Relaxed structures from a DFT study of an adlayer of Al(CH3) on Pt(111)

They can include metastable forms and reference structures, such as a clean host or a free molecule. Learned potentials proposed many of the starting structures, and made any amorphous part.

A slab (Al8C8H24Pt76), relaxed in rev-vdW-DF2 with the first 38 atoms held:
116
Lattice="12.1874 0 0 -6.0937 10.5546 0 0 0 25" pbc="T T F"
Pt 0 0 6
Pt 4.811 0.555 6
Pt 9.622 1.111 6
Pt 2.245 1.667 6
Pt 7.056 2.222 6
Pt -0.321 2.777 6
Pt 4.49 3.333 6
Pt 9.301 3.889 6
Pt 1.924 4.444 6
Pt 6.735 5 6
Pt -0.641 5.555 6
Pt 4.169 6.111 6
Pt -3.207 6.666 6
Pt 1.604 7.222 6
Pt 6.414 7.777 6
Pt -0.962 8.333 6
Pt 3.849 8.888 6
Pt -3.528 9.444 6
Pt 1.283 9.999 6
Pt 3.207 0.37 8.283
Pt 8.018 0.926 8.283
Pt 0.641 1.481 8.283
Pt 5.452 2.037 8.283
Pt 10.263 2.592 8.283
Pt 2.886 3.148 8.283
Pt 7.697 3.703 8.283
Pt 0.321 4.259 8.283
Pt 5.132 4.814 8.283
Pt -2.245 5.37 8.283
Pt 2.566 5.925 8.283
Pt 7.377 6.481 8.283
Pt 0 7.036 8.283
Pt 4.811 7.592 8.283
Pt -2.566 8.147 8.283
Pt 2.245 8.703 8.283
Pt -5.132 9.258 8.283
Pt -0.321 9.814 8.283
Pt 4.49 10.369 8.283
Pt 11.211 1.277 10.54
Pt 3.848 1.859 10.54
Pt 1.281 2.954 10.537
Pt -4.156 7.944 10.54
Pt 5.45 9.063 10.539
Pt -1.924 9.62 10.538
Pt 1.603 0.175 10.582
Pt 6.436 0.739 10.584
Pt 8.648 2.412 10.601
Pt 6.11 3.511 10.601
Pt -1.3 4.077 10.585
Pt 3.528 4.619 10.584
Pt 8.333 5.159 10.6
Pt 0.932 5.736 10.57
Pt 5.771 6.266 10.586
Pt -1.601 6.843 10.584
Pt 3.217 7.366 10.567
Pt 0.663 8.532 10.568
Pt 2.886 10.173 10.586
Pt 4.744 0.544 12.814
Pt -0.282 2.7 12.82
Pt 1.609 7.208 12.831
Pt 6.454 7.829 12.82
Pt 9.664 1.135 12.89
Pt 2.259 1.693 12.929
Pt 4.505 3.268 12.898
Pt 1.826 4.427 12.88
Pt -3.252 6.669 12.891
Pt -0.909 8.415 12.881
Pt 3.905 8.785 12.885
Pt -3.494 9.401 12.93
Pt 6.055 10.529 12.931
Pt 7.051 2.177 13.034
Pt 9.339 3.886 13.032
Pt 6.717 5.008 13.029
Pt -0.63 5.618 13.049
Pt 4.112 6.065 13.05
Pt 1.351 9.947 13.056
Al 1.608 0.173 14.728
Al 3.344 4.355 14.738
Al -1.733 7.136 14.735
Al 3.219 10.147 14.738
Al 6.143 0.603 14.758
Al 7.703 3.691 14.837
Al -1.033 3.893 14.756
Al 5.81 6.578 14.757
C 1.608 0.173 16.689
C 5.834 0.557 16.695
C -0.836 3.65 16.693
C 3.272 4.157 16.689
C 5.923 6.87 16.694
C -1.875 7.297 16.686
C 3.427 10.186 16.689
C 7.703 3.691 16.802
H 2.648 3.286 16.947
H -2.311 8.275 16.943
H 4.492 10.075 16.948
H 5.056 1.288 16.967
H -1.072 2.608 16.966
H 0.207 3.849 16.985
H 6.944 7.185 16.966
H 5.229 7.674 16.986
H -0.614 10.111 16.988
H 2.626 0.327 17.08
H 9.169 0.582 17.117
H 0.966 0.979 17.079
H 4.273 3.991 17.118
H -2.525 6.518 17.113
H -4.862 9.77 17.081
H 8.371 2.911 17.198
H 6.692 3.501 17.196
H 8.043 4.66 17.199
H 2.839 5.048 17.17
H -0.888 7.22 17.17
H 2.868 9.367 17.17
H 6.735 0.784 17.282
H -1.486 4.313 17.281
H 5.673 5.976 17.282

A slab (Al8C8H24Pt76), relaxed in rev-vdW-DF2 with the first 38 atoms held:
116
Lattice="12.1874 0 0 -6.0937 10.5546 0 0 0 25" pbc="T T F"
Pt 0 0 6
Pt 4.811 0.555 6
Pt 9.622 1.111 6
Pt 2.245 1.667 6
Pt 7.056 2.222 6
Pt -0.321 2.777 6
Pt 4.49 3.333 6
Pt 9.301 3.889 6
Pt 1.924 4.444 6
Pt 6.735 5 6
Pt -0.641 5.555 6
Pt 4.169 6.111 6
Pt -3.207 6.666 6
Pt 1.604 7.222 6
Pt 6.414 7.777 6
Pt -0.962 8.333 6
Pt 3.849 8.888 6
Pt -3.528 9.444 6
Pt 1.283 9.999 6
Pt 3.207 0.37 8.283
Pt 8.018 0.926 8.283
Pt 0.641 1.481 8.283
Pt 5.452 2.037 8.283
Pt 10.263 2.592 8.283
Pt 2.886 3.148 8.283
Pt 7.697 3.703 8.283
Pt 0.321 4.259 8.283
Pt 5.132 4.814 8.283
Pt -2.245 5.37 8.283
Pt 2.566 5.925 8.283
Pt 7.377 6.481 8.283
Pt 0 7.036 8.283
Pt 4.811 7.592 8.283
Pt -2.566 8.147 8.283
Pt 2.245 8.703 8.283
Pt -5.132 9.258 8.283
Pt -0.321 9.814 8.283
Pt 4.49 10.369 8.283
Pt 3.856 1.83 10.546
Pt 8.668 2.405 10.536
Pt 6.09 3.511 10.546
Pt 5.775 6.295 10.536
Pt 3.208 7.407 10.531
Pt 1.604 0.162 10.579
Pt 6.418 0.724 10.591
Pt 11.232 1.275 10.562
Pt 1.285 2.957 10.568
Pt -1.268 4.071 10.565
Pt 3.518 4.614 10.582
Pt 8.351 5.185 10.57
Pt 0.96 5.718 10.567
Pt -1.604 6.854 10.594
Pt -4.153 7.955 10.593
Pt 0.633 8.521 10.588
Pt 5.447 9.076 10.579
Pt -1.924 9.6 10.597
Pt 2.862 10.174 10.594
Pt 2.276 1.696 12.849
Pt 1.665 7.159 12.821
Pt 6.401 7.751 12.84
Pt 4.771 0.548 12.891
Pt 9.622 1.137 12.872
Pt 7.113 2.303 12.87
Pt -0.307 2.723 12.912
Pt 4.532 3.276 12.916
Pt 9.366 3.838 12.9
Pt 6.674 5.003 12.872
Pt -0.639 5.569 12.921
Pt 4.201 6.143 12.88
Pt 3.833 8.832 12.939
Pt 1.938 4.423 13.037
Pt -3.223 6.617 13.006
Pt -0.914 8.322 13.022
Pt -3.538 9.419 13.009
Pt 6.075 10.524 13.009
Pt 1.317 10.046 13.08
Al 6.28 1.03 14.73
Al 3.715 4.659 14.745
Al 8.227 4.954 14.727
Al 1.663 0.355 14.76
Al 0.165 4.211 14.767
Al -2.548 8.092 14.824
Al 0.875 8.312 14.766
Al 4.323 10.374 14.757
C 1.762 0.614 16.703
C 6.138 1.2 16.682
C -0.046 4.161 16.72
C 3.84 4.688 16.701
C 8.114 4.786 16.678
C 1.114 8.061 16.699
C 4.217 10.434 16.715
C -2.543 8.068 16.787
H 5.664 2.163 16.933
H 7.681 3.807 16.937
H 2.194 8.034 16.919
H 2.805 0.799 17.004
H 1.163 1.489 17
H -0.722 3.336 16.997
H 4.881 4.863 17.014
H 0.68 7.104 17.025
H 3.169 10.405 17.047
H 5.519 0.398 17.114
H 10.767 0.803 17.104
H 3.508 3.732 17.137
H -0.494 5.097 17.09
H 3.217 5.492 17.124
H 7.473 5.57 17.109
H 7.125 1.168 17.169
H 0.911 4.014 17.242
H 9.105 4.854 17.152
H -1.951 7.221 17.168
H -3.567 7.966 17.18
H -2.113 8.993 17.199
H 4.742 9.578 17.168
H 0.662 8.862 17.302
H -4.701 10.298 17.265

A slab (Al8C8H24Pt76), relaxed in rev-vdW-DF2 with the first 38 atoms held:
116
Lattice="12.1874 0 0 -6.0937 10.5546 0 0 0 25" pbc="T T F"
Pt 0 0 6
Pt 4.811 0.555 6
Pt 9.622 1.111 6
Pt 2.245 1.667 6
Pt 7.056 2.222 6
Pt -0.321 2.777 6
Pt 4.49 3.333 6
Pt 9.301 3.889 6
Pt 1.924 4.444 6
Pt 6.735 5 6
Pt -0.641 5.555 6
Pt 4.169 6.111 6
Pt -3.207 6.666 6
Pt 1.604 7.222 6
Pt 6.414 7.777 6
Pt -0.962 8.333 6
Pt 3.849 8.888 6
Pt -3.528 9.444 6
Pt 1.283 9.999 6
Pt 3.207 0.37 8.283
Pt 8.018 0.926 8.283
Pt 0.641 1.481 8.283
Pt 5.452 2.037 8.283
Pt 10.263 2.592 8.283
Pt 2.886 3.148 8.283
Pt 7.697 3.703 8.283
Pt 0.321 4.259 8.283
Pt 5.132 4.814 8.283
Pt -2.245 5.37 8.283
Pt 2.566 5.925 8.283
Pt 7.377 6.481 8.283
Pt 0 7.036 8.283
Pt 4.811 7.592 8.283
Pt -2.566 8.147 8.283
Pt 2.245 8.703 8.283
Pt -5.132 9.258 8.283
Pt -0.321 9.814 8.283
Pt 4.49 10.369 8.283
Pt 3.844 1.838 10.543
Pt -4.175 7.94 10.544
Pt 0.653 8.51 10.544
Pt -1.921 9.616 10.543
Pt 1.604 0.177 10.575
Pt 6.424 0.734 10.584
Pt 11.233 1.28 10.562
Pt 8.651 2.406 10.562
Pt 1.286 2.964 10.582
Pt 6.105 3.505 10.563
Pt -1.272 4.069 10.569
Pt 3.517 4.63 10.591
Pt 8.331 5.17 10.567
Pt 0.962 5.713 10.587
Pt 5.744 6.276 10.58
Pt -1.599 6.832 10.576
Pt 3.218 7.399 10.587
Pt 5.452 9.073 10.588
Pt 2.895 10.173 10.573
Pt 4.537 3.266 12.825
Pt 1.56 7.215 12.843
Pt 6.435 7.74 12.836
Pt 4.759 0.528 12.896
Pt 9.611 1.137 12.863
Pt 2.283 1.699 12.91
Pt -0.33 2.728 12.899
Pt 9.335 3.874 12.895
Pt 6.705 5.009 12.941
Pt -3.266 6.633 12.918
Pt -0.929 8.374 12.875
Pt -3.484 9.35 12.884
Pt 1.32 9.95 12.925
Pt 7.07 2.201 13.022
Pt 1.929 4.44 13.046
Pt -0.662 5.561 13.01
Pt 3.897 8.919 12.996
Pt -6.021 10.538 13.001
Pt 4.199 6.121 13.066
Al 1.857 0.154 14.735
Al 6.327 0.583 14.747
Al -1.7 7.03 14.735
Al 10.58 0.013 14.769
Al 7.79 3.808 14.765
Al 0.217 4.125 14.794
Al 3.709 4.38 14.772
Al 3.004 7.521 14.762
C 2.025 0.094 16.689
C 10.523 0.203 16.721
C 6.223 0.464 16.703
C 7.905 3.862 16.723
C 0.114 3.987 16.75
C 3.867 4.118 16.711
C -1.712 7.188 16.69
C 2.709 7.565 16.703
H 3.86 3.039 16.938
H 3.089 0.125 16.974
H 11.028 1.135 17.019
H 2.013 6.767 17.007
H -2.388 8.003 16.997
H 2.26 8.529 16.99
H -0.186 10.007 17.005
H 9.485 0.249 17.084
H 5.489 1.183 17.102
H 0.778 3.191 17.122
H 8.769 3.275 17.073
H -0.916 3.747 17.058
H 4.815 4.541 17.08
H 8.028 4.899 17.073
H -0.703 7.421 17.067
H -4.5 9.715 17.084
H 7.192 0.679 17.18
H 1.514 0.937 17.178
H 7.002 3.447 17.194
H 0.401 4.926 17.246
H -2.051 6.261 17.175
H 4.931 9.921 17.231
H 3.047 4.587 17.272
H 3.642 7.438 17.274

A slab (Al8C8H24Pt76), relaxed in rev-vdW-DF2 with the first 38 atoms held:
116
Lattice="12.1874 0 0 -6.0937 10.5546 0 0 0 25" pbc="T T F"
Pt 0 0 6
Pt 4.811 0.555 6
Pt 9.622 1.111 6
Pt 2.245 1.667 6
Pt 7.056 2.222 6
Pt -0.321 2.777 6
Pt 4.49 3.333 6
Pt 9.301 3.889 6
Pt 1.924 4.444 6
Pt 6.735 5 6
Pt -0.641 5.555 6
Pt 4.169 6.111 6
Pt -3.207 6.666 6
Pt 1.604 7.222 6
Pt 6.414 7.777 6
Pt -0.962 8.333 6
Pt 3.849 8.888 6
Pt -3.528 9.444 6
Pt 1.283 9.999 6
Pt 3.207 0.37 8.283
Pt 8.018 0.926 8.283
Pt 0.641 1.481 8.283
Pt 5.452 2.037 8.283
Pt 10.263 2.592 8.283
Pt 2.886 3.148 8.283
Pt 7.697 3.703 8.283
Pt 0.321 4.259 8.283
Pt 5.132 4.814 8.283
Pt -2.245 5.37 8.283
Pt 2.566 5.925 8.283
Pt 7.377 6.481 8.283
Pt 0 7.036 8.283
Pt 4.811 7.592 8.283
Pt -2.566 8.147 8.283
Pt 2.245 8.703 8.283
Pt -5.132 9.258 8.283
Pt -0.321 9.814 8.283
Pt 4.49 10.369 8.283
Pt 3.837 1.841 10.544
Pt -4.168 7.946 10.537
Pt 0.652 8.51 10.546
Pt -1.926 9.62 10.545
Pt 1.592 0.173 10.588
Pt 6.422 0.734 10.582
Pt 11.229 1.273 10.56
Pt 8.643 2.406 10.556
Pt 1.275 2.961 10.576
Pt 6.098 3.507 10.57
Pt -1.278 4.068 10.572
Pt 3.516 4.628 10.575
Pt 8.332 5.169 10.566
Pt 0.958 5.726 10.591
Pt 5.76 6.283 10.571
Pt -1.601 6.836 10.572
Pt 3.228 7.405 10.598
Pt 5.451 9.073 10.604
Pt 2.9 10.157 10.575
Pt 9.591 1.125 12.827
Pt 4.514 3.267 12.843
Pt 1.603 7.23 12.838
Pt 4.752 0.535 12.885
Pt 2.264 1.691 12.906
Pt -0.351 2.718 12.899
Pt 9.329 3.876 12.906
Pt 6.704 5.002 12.934
Pt -3.26 6.639 12.899
Pt 6.46 7.759 12.861
Pt -0.915 8.383 12.881
Pt -3.487 9.359 12.896
Pt 1.324 9.944 12.92
Pt 7.056 2.2 13.022
Pt 1.879 4.436 13.001
Pt -0.666 5.582 13
Pt 4.142 6.077 13
Pt -6.066 10.536 13.047
Pt 3.842 8.867 13.104
Al 1.835 0.167 14.745
Al 6.314 0.569 14.74
Al -1.714 7.047 14.73
Al 10.469 0.078 14.791
Al 7.769 3.806 14.766
Al 0.178 4.138 14.782
Al 3.587 4.41 14.753
Al 5.026 7.456 14.79
C 2.031 0.156 16.698
C 10.319 0.339 16.731
C 6.207 0.49 16.697
C 7.854 3.931 16.724
C 0.08 4.03 16.738
C 3.701 4.172 16.698
C -1.766 7.206 16.684
C 5.268 7.426 16.738
H 10.08 1.393 16.943
H 3.088 0.31 16.967
H 3.293 3.186 16.973
H 4.748 4.212 17.034
H 7.867 4.987 17.037
H 5.782 6.501 17.04
H -2.404 8.057 16.972
H -0.235 10.05 17.019
H 5.497 1.241 17.079
H 0.649 3.168 17.119
H 8.768 3.451 17.109
H -0.967 3.915 17.059
H -0.756 7.385 17.087
H 5.883 8.277 17.07
H -4.381 9.746 17.124
H 3.419 10.269 17.146
H 7.185 0.679 17.164
H 1.437 0.951 17.176
H 6.993 3.441 17.204
H 0.481 4.938 17.215
H -2.167 6.299 17.161
H 11.249 0.09 17.263
H 3.139 4.939 17.251
H 4.306 7.474 17.272

A slab (Al10C10H30Pt76), relaxed in rev-vdW-DF2 with the first 38 atoms held:
126
Lattice="12.1874 0 0 -6.0937 10.5546 0 0 0 25" pbc="T T F"
Pt 0 0 6
Pt 4.811 0.555 6
Pt 9.622 1.111 6
Pt 2.245 1.667 6
Pt 7.056 2.222 6
Pt -0.321 2.777 6
Pt 4.49 3.333 6
Pt 9.301 3.889 6
Pt 1.924 4.444 6
Pt 6.735 5 6
Pt -0.641 5.555 6
Pt 4.169 6.111 6
Pt -3.207 6.666 6
Pt 1.604 7.222 6
Pt 6.414 7.777 6
Pt -0.962 8.333 6
Pt 3.849 8.888 6
Pt -3.528 9.444 6
Pt 1.283 9.999 6
Pt 3.207 0.37 8.283
Pt 8.018 0.926 8.283
Pt 0.641 1.481 8.283
Pt 5.452 2.037 8.283
Pt 10.263 2.592 8.283
Pt 2.886 3.148 8.283
Pt 7.697 3.703 8.283
Pt 0.321 4.259 8.283
Pt 5.132 4.814 8.283
Pt -2.245 5.37 8.283
Pt 2.566 5.925 8.283
Pt 7.377 6.481 8.283
Pt 0 7.036 8.283
Pt 4.811 7.592 8.283
Pt -2.566 8.147 8.283
Pt 2.245 8.703 8.283
Pt -5.132 9.258 8.283
Pt -0.321 9.814 8.283
Pt 4.49 10.369 8.283
Pt 1.647 0.233 10.538
Pt -1.326 4.067 10.532
Pt 3.52 4.541 10.547
Pt -1.62 6.882 10.546
Pt -4.216 8.027 10.549
Pt 6.464 0.742 10.577
Pt 11.215 1.277 10.582
Pt 3.907 1.843 10.615
Pt 8.695 2.397 10.582
Pt 1.269 2.916 10.627
Pt 6.164 3.542 10.593
Pt 8.296 5.242 10.553
Pt 0.961 5.681 10.602
Pt 5.718 6.34 10.591
Pt 3.186 7.347 10.628
Pt 0.643 8.445 10.576
Pt 5.424 9.095 10.648
Pt -1.854 9.64 10.567
Pt 2.912 10.127 10.56
Pt -0.879 5.539 12.825
Pt -3.238 6.894 12.84
Pt -3.4 9.599 12.813
Pt 1.361 9.808 12.798
Pt 0.347 0.4 12.942
Pt 4.908 3.208 12.949
Pt 3.841 5.72 12.926
Pt 5.041 0.478 13.039
Pt 7.417 1.967 12.989
Pt -0.866 2.806 12.954
Pt 9.012 4.12 12.979
Pt 1.477 4.261 13.033
Pt 6.59 5.326 12.969
Pt 6.543 8.155 13.028
Pt 9.834 0.559 13.07
Pt 1.476 7.038 13.091
Pt 2.652 1.797 13.204
Pt -0.944 8.296 13.165
Pt 3.858 8.391 13.176
Al 9.337 2.351 14.646
Al 5.283 6.711 14.627
Al 0.759 2.288 14.674
Al 3.303 3.979 14.653
Al 5.285 9.766 14.685
Al 5.849 1.95 14.838
Al 8.275 5.601 14.773
Al 2.117 8.769 14.825
Al -2.107 9.691 14.836
Al -0.152 6.572 14.853
C 0.596 2.385 16.634
C 9.256 2.472 16.612
C 3.346 4.052 16.622
C 5.365 6.628 16.597
C 5.384 9.869 16.649
C 8.497 5.767 16.715
C 5.841 1.86 16.8
C -0.138 6.287 16.796
C 1.9 9.063 16.753
C -2.446 9.65 16.766
H 8.272 2.839 16.928
H 5.704 5.64 16.931
H 11.147 0.294 17.01
H -0.412 2.123 16.966
H 10.006 3.176 16.999
H 0.808 3.404 16.984
H 4.352 4.264 16.997
H 2.676 4.844 16.993
H -0.497 5.273 17.03
H -2.658 5.527 16.999
H -3.909 6.793 17.042
H 4.374 6.809 17.041
H 6.063 7.37 17.003
H -3.013 8.741 17.019
H 0.837 9.086 17.035
H 6.424 9.725 16.988
H 2.348 10.03 17.029
H 6.54 1.084 17.146
H 9.416 1.5 17.103
H 1.301 1.701 17.132
H 3.023 3.103 17.065
H 4.76 9.11 17.134
H -3.054 10.519 17.063
H 4.839 1.617 17.178
H 0.888 6.375 17.183
H 6.143 2.815 17.256
H 7.831 5.09 17.268
H -0.768 7.01 17.334
H 2.392 8.282 17.353
H -1.525 9.658 17.368

A slab (Al10C10H30Pt76), relaxed in rev-vdW-DF2 with the first 38 atoms held:
126
Lattice="12.1874 0 0 -6.0937 10.5546 0 0 0 25" pbc="T T F"
Pt 0 0 6
Pt 4.811 0.555 6
Pt 9.622 1.111 6
Pt 2.245 1.667 6
Pt 7.056 2.222 6
Pt -0.321 2.777 6
Pt 4.49 3.333 6
Pt 9.301 3.889 6
Pt 1.924 4.444 6
Pt 6.735 5 6
Pt -0.641 5.555 6
Pt 4.169 6.111 6
Pt -3.207 6.666 6
Pt 1.604 7.222 6
Pt 6.414 7.777 6
Pt -0.962 8.333 6
Pt 3.849 8.888 6
Pt -3.528 9.444 6
Pt 1.283 9.999 6
Pt 3.207 0.37 8.283
Pt 8.018 0.926 8.283
Pt 0.641 1.481 8.283
Pt 5.452 2.037 8.283
Pt 10.263 2.592 8.283
Pt 2.886 3.148 8.283
Pt 7.697 3.703 8.283
Pt 0.321 4.259 8.283
Pt 5.132 4.814 8.283
Pt -2.245 5.37 8.283
Pt 2.566 5.925 8.283
Pt 7.377 6.481 8.283
Pt 0 7.036 8.283
Pt 4.811 7.592 8.283
Pt -2.566 8.147 8.283
Pt 2.245 8.703 8.283
Pt -5.132 9.258 8.283
Pt -0.321 9.814 8.283
Pt 4.49 10.369 8.283
Pt 5.73 6.216 10.533
Pt 0.591 8.581 10.541
Pt 2.937 10.197 10.536
Pt 1.608 0.136 10.588
Pt 6.456 0.778 10.554
Pt 11.315 1.305 10.589
Pt 3.851 1.852 10.598
Pt 8.738 2.429 10.56
Pt 1.318 2.959 10.65
Pt 6.07 3.473 10.618
Pt -1.216 4.096 10.569
Pt 3.47 4.634 10.611
Pt 8.331 5.121 10.576
Pt 0.932 5.762 10.579
Pt -1.657 6.898 10.562
Pt 3.197 7.415 10.551
Pt -4.171 7.916 10.606
Pt 5.466 9.048 10.559
Pt -1.965 9.669 10.632
Pt 9.778 1.079 12.836
Pt 1.495 7.403 12.797
Pt 6.267 7.586 12.796
Pt -0.763 5.99 12.933
Pt 1.461 10.115 12.876
Pt 5.191 0.961 12.988
Pt 2.507 1.139 12.967
Pt 7.441 2.483 13.007
Pt 4.034 3.384 13.034
Pt 9.818 3.776 13.003
Pt 6.335 4.903 12.958
Pt 3.913 6.187 13.048
Pt -3.506 6.273 13.013
Pt -0.859 8.764 13.008
Pt 3.875 8.925 12.964
Pt 6.214 10.292 13.035
Pt 0.059 2.459 13.119
Pt 1.591 4.701 13.159
Pt -3.535 8.952 13.22
Al 8.072 4.372 14.629
Al 2.164 2.832 14.676
Al -0.509 4.306 14.682
Al -1.999 7.324 14.662
Al -2.23 10.418 14.695
Al 6.964 0.927 14.782
Al 11.152 0.968 14.807
Al 2.851 7.664 14.773
Al 4.801 4.831 14.862
Al 6.835 8.722 14.851
C 2.295 2.792 16.644
C 8.007 4.227 16.594
C -1.983 7.28 16.631
C 7.172 0.832 16.729
C -0.544 4.325 16.654
C 2.534 7.755 16.705
C -2.096 10.538 16.658
C 10.919 0.825 16.751
C 4.761 5.002 16.817
C 6.66 8.43 16.781
H 7.079 3.738 16.912
H 4.378 0.966 16.963
H 8.222 1.003 17.003
H 3.329 2.606 16.954
H 8.837 3.602 16.956
H -1.551 4.494 17.047
H 0.102 5.132 17.035
H -2.282 6.297 17.009
H 1.867 6.931 17.007
H -0.977 7.497 17.024
H -2.678 8.02 17.048
H 2.032 8.702 16.952
H 4.271 10.462 17.002
H 10.357 1.684 17.145
H 1.671 1.997 17.08
H -0.181 3.379 17.071
H 1.984 3.747 17.085
H 8.06 5.2 17.105
H 3.753 5.288 17.146
H 5.466 5.78 17.145
H 7.15 7.483 17.054
H 5.604 8.37 17.082
H -1.415 9.781 17.062
H -3.078 10.4 17.135
H 0.775 10.403 17.113
H 6.563 1.59 17.241
H -0.302 0.789 17.276
H 5.024 4.067 17.332
H 3.451 7.686 17.306
H -5.057 9.233 17.368

A slab (Al10C10H30Pt76), relaxed in rev-vdW-DF2 with the first 38 atoms held:
126
Lattice="12.1874 0 0 -6.0937 10.5546 0 0 0 25" pbc="T T F"
Pt 0 0 6
Pt 4.811 0.555 6
Pt 9.622 1.111 6
Pt 2.245 1.667 6
Pt 7.056 2.222 6
Pt -0.321 2.777 6
Pt 4.49 3.333 6
Pt 9.301 3.889 6
Pt 1.924 4.444 6
Pt 6.735 5 6
Pt -0.641 5.555 6
Pt 4.169 6.111 6
Pt -3.207 6.666 6
Pt 1.604 7.222 6
Pt 6.414 7.777 6
Pt -0.962 8.333 6
Pt 3.849 8.888 6
Pt -3.528 9.444 6
Pt 1.283 9.999 6
Pt 3.207 0.37 8.283
Pt 8.018 0.926 8.283
Pt 0.641 1.481 8.283
Pt 5.452 2.037 8.283
Pt 10.263 2.592 8.283
Pt 2.886 3.148 8.283
Pt 7.697 3.703 8.283
Pt 0.321 4.259 8.283
Pt 5.132 4.814 8.283
Pt -2.245 5.37 8.283
Pt 2.566 5.925 8.283
Pt 7.377 6.481 8.283
Pt 0 7.036 8.283
Pt 4.811 7.592 8.283
Pt -2.566 8.147 8.283
Pt 2.245 8.703 8.283
Pt -5.132 9.258 8.283
Pt -0.321 9.814 8.283
Pt 4.49 10.369 8.283
Pt 1.269 2.906 10.547
Pt 3.577 4.56 10.532
Pt 1.05 5.749 10.524
Pt -1.544 6.854 10.543
Pt 1.577 0.141 10.571
Pt 6.358 0.792 10.562
Pt 11.163 1.336 10.56
Pt 3.822 1.799 10.604
Pt 8.611 2.459 10.626
Pt -1.261 4.081 10.578
Pt 8.373 5.202 10.593
Pt 5.785 6.297 10.589
Pt 3.268 7.42 10.621
Pt -4.188 7.918 10.584
Pt 0.731 8.549 10.557
Pt 5.403 9.084 10.562
Pt -1.942 9.564 10.575
Pt 2.851 10.245 10.637
Pt 6.09 3.539 10.654
Pt 11.987 0.053 12.817
Pt 2.008 4.29 12.788
Pt -0.392 5.548 12.839
Pt 4.472 0.248 12.95
Pt 4.34 5.639 12.941
Pt -0.598 8.295 12.852
Pt 9.563 1.341 13.029
Pt 2.064 1.536 13.015
Pt -0.342 2.806 13.038
Pt 9.475 4.141 13.021
Pt 7.035 5.488 13.013
Pt -2.835 6.873 12.995
Pt 1.894 6.958 12.96
Pt -3.945 9.282 12.973
Pt 1.091 10.498 12.969
Pt 7.117 2.725 13.139
Pt 5.822 7.893 13.052
Pt 4.399 2.928 13.161
Pt 3.4 9.172 13.203
Al 7.618 7.458 14.646
Al 1.135 8.653 14.595
Al 5.867 1.254 14.678
Al 5.67 4.355 14.693
Al 3.891 7.254 14.68
Al 10.682 0.007 14.832
Al 2.876 0.089 14.832
Al 1.349 3.12 14.785
Al -1.773 5.65 14.811
Al 8.862 2.733 14.902
C 0.805 8.464 16.529
C 5.829 1.093 16.645
C 3.863 7.199 16.65
C 7.716 7.431 16.615
C 1.517 3.475 16.707
C 5.642 4.403 16.663
H -0.267 8.623 16.72
C 2.704 0.098 16.787
C -1.55 5.717 16.757
C 4.918 10.542 16.765
H 5.484 0.099 16.948
C 9.092 2.745 16.854
H 1.372 4.552 16.883
H 1.063 7.45 16.865
H 4.646 4.104 17.026
H 3.349 6.296 17.016
H 7.62 6.408 17.005
H -3.502 7.822 16.956
H 5.559 9.685 17.015
H 11.519 0.906 17.098
H 6.825 1.245 17.084
H 5.153 1.832 17.093
H 10.147 2.929 17.106
H 2.531 3.217 17.051
H 6.375 3.711 17.098
H -0.766 5.022 17.088
H 5.846 5.404 17.057
H -1.253 6.731 17.057
H 4.88 7.196 17.062
H 6.931 8.044 17.081
H 3.343 8.073 17.06
H 1.366 9.186 17.142
H -4.436 10.455 17.063
H 2.995 1.064 17.218
H 8.805 1.785 17.304
H 0.798 2.92 17.328
H 8.491 3.534 17.328
H -2.477 5.465 17.288
H -2.767 9.877 17.255
H 3.987 10.439 17.342
